Relaxed structures: GaN/AlN on Al0.5Ga0.5N(10−10)

Each layer is strained to the substrate's lattice, and an alloy is one quasirandom cell.

A superlattice of the two layers (8 Al, 8 Ga and 16 N atoms), relaxed in r2SCAN:
32
Lattice="5.076 0 0 0 3.142 0 0 0 21.787" pbc="T T T"
N 0.669 1.571 0.889
Ga 3.802 1.571 0.92
Ga 1.263 0 1.852
N 3.199 0 1.87
N 0.659 0 3.695
Ga 3.804 0 3.71
Ga 1.266 1.571 4.643
N 3.197 1.571 4.657
N 0.659 1.571 6.485
Ga 3.803 1.571 6.499
Ga 1.265 0 7.432
N 3.197 0 7.447
N 0.661 0 9.272
Ga 3.801 0 9.289
Ga 1.265 1.571 10.222
N 3.208 1.571 10.252
Al 3.792 1.571 12.037
N 0.622 1.571 12.069
Al 1.253 0 12.92
N 3.167 0 12.904
N 0.632 0 14.706
Al 3.788 0 14.692
Al 1.25 1.571 15.577
N 3.171 1.571 15.564
N 0.633 1.571 17.365
Al 3.788 1.571 17.352
Al 1.249 0 18.237
N 3.17 0 18.223
N 0.629 0 20.026
Al 3.79 0 20.009
Al 1.253 1.571 20.892
N 3.159 1.571 20.86
